Relaxed structures: R-3m KDyS2(10-14) on R-3m RbTmS2(10-14)

1 cell of KDyS2(10-14) on 1 of RbTmS2(10-14), with [1-210] along [1-210]; the film is strained by +3.0% and −0.9% in the plane and −0.3% along its normal. The learned potential PET-MAD placed the film on the substrate, for up to three pairs of terminations. DFT then relaxed up to 6 Å on each side of the interface, with the rest of the substrate held and the rest of the film rigid, and the same atoms of each slab alone.

The interface (7 Dy, 7 K, 7 Rb, 28 S and 7 Tm atoms), relaxed in r2SCAN+rVV10:
56
Lattice="3.9817 0 0 0 8.8867 0 0 0 51.84" pbc="T T F"
Rb 0.005 6.9 6.506
S 1.992 0.661 6.563
Tm 0 2.396 7.01
S 1.991 4.309 6.997
S 0 2.485 9.659
Tm 1.99 4.403 9.764
Rb 1.993 8.766 9.757
S 3.981 6.242 9.974
S 1.991 4.356 12.55
Rb 0 1.751 12.782
Tm 0 6.194 12.782
S 1.991 8.032 13.014
S 0 6.14 15.501
Rb 1.991 3.535 15.732
Tm 1.991 7.978 15.732
S 0 0.929 15.964
S 1.991 7.924 18.451
Tm 0 0.875 18.683
Rb 0 5.319 18.683
S 1.991 2.713 18.915
S 0.003 0.85 21.408
Tm 1.994 2.687 21.649
Rb 1.995 7.127 21.64
S 0.004 4.521 21.886
S 1.997 2.657 24.393
Rb 0.008 0.066 24.578
Tm 0.006 4.493 24.616
S 1.998 6.335 24.812
S 0.009 4.472 27.357
K 2 1.952 27.529
Dy 2 6.374 27.558
S 0.009 8.283 27.732
S 2.001 6.416 30.315
K 0.011 3.883 30.47
Dy 0.011 8.325 30.476
S 2.002 1.347 30.636
S 0.012 8.349 33.224
Dy 2.002 1.379 33.394
K 2.001 5.823 33.394
S 0.01 3.299 33.567
S 2.003 1.39 36.15
Dy 0.011 3.307 36.32
K 0.01 7.75 36.32
S 2.001 5.226 36.493
S 0.012 3.317 39.075
K 2.001 0.791 39.245
Dy 2.002 5.235 39.245
S 0.01 7.154 39.418
S 2.002 5.264 42.026
K 0.011 2.77 42.186
Dy 0.011 7.149 42.191
S 2.001 0.207 42.25
Dy 2.001 0.354 44.891
S 0.013 7.298 44.935
K 2.006 4.702 45.242
S 0.012 2.123 45.252

The slab of R-3m RbTmS2(10-14) alone (7 Rb, 14 S and 7 Tm atoms), relaxed in r2SCAN+rVV10:
28
Lattice="3.9817 0 0 0 8.8867 0 0 0 32" pbc="T T F"
S 1.992 0.661 6.829
Rb 0.005 6.9 6.771
Tm 0 2.396 7.275
S 1.991 4.309 7.263
S 0 2.485 9.924
Tm 1.99 4.403 10.029
Rb 1.993 8.766 10.022
S 3.981 6.242 10.239
S 1.991 4.356 12.815
Rb 0 1.751 13.047
Tm 0 6.194 13.047
S 1.991 8.032 13.279
S 0 6.14 15.766
Rb 1.991 3.535 15.998
Tm 1.991 7.978 15.998
S 0 0.929 16.23
S 1.991 7.924 18.717
Tm 0 0.875 18.949
Rb 0 5.319 18.949
S 1.991 2.713 19.181
S 0 0.84 21.704
Tm 1.99 2.643 21.912
Rb 1.991 7.171 21.925
S 3.981 4.524 22.03
S 1.99 2.738 24.636
Tm 3.981 4.609 24.613
S 1.99 6.305 25.075
Rb 3.98 0.121 25.163

The strained slab of R-3m KDyS2(10-14) alone (7 Dy, 7 K and 14 S atoms), relaxed in r2SCAN+rVV10:
28
Lattice="3.9817 0 0 0 8.8867 0 0 0 32" pbc="T T F"
K 2.01 1.941 7.072
S 0.017 4.537 7.082
S 0.017 8.236 7.394
Dy 2.007 6.305 7.457
K 0.018 3.878 10.149
S 2.008 6.449 10.077
Dy 0.017 8.39 10.14
S 2.008 1.379 10.3
S 0.018 8.378 12.907
Dy 2.007 1.408 13.077
K 2.007 5.852 13.077
S 0.016 3.328 13.25
S 2.008 1.419 15.833
Dy 0.017 3.336 16.003
K 0.016 7.779 16.003
S 2.006 5.255 16.176
S 0.018 3.346 18.758
K 2.007 0.82 18.928
Dy 2.007 5.264 18.928
S 0.016 7.183 19.102
S 2.007 5.293 21.709
S 2.006 0.236 21.933
K 0.016 2.799 21.869
Dy 0.016 7.178 21.875
Dy 2.007 0.383 24.574
S 0.018 7.327 24.619
S 0.017 2.152 24.936
K 2.012 4.731 24.926
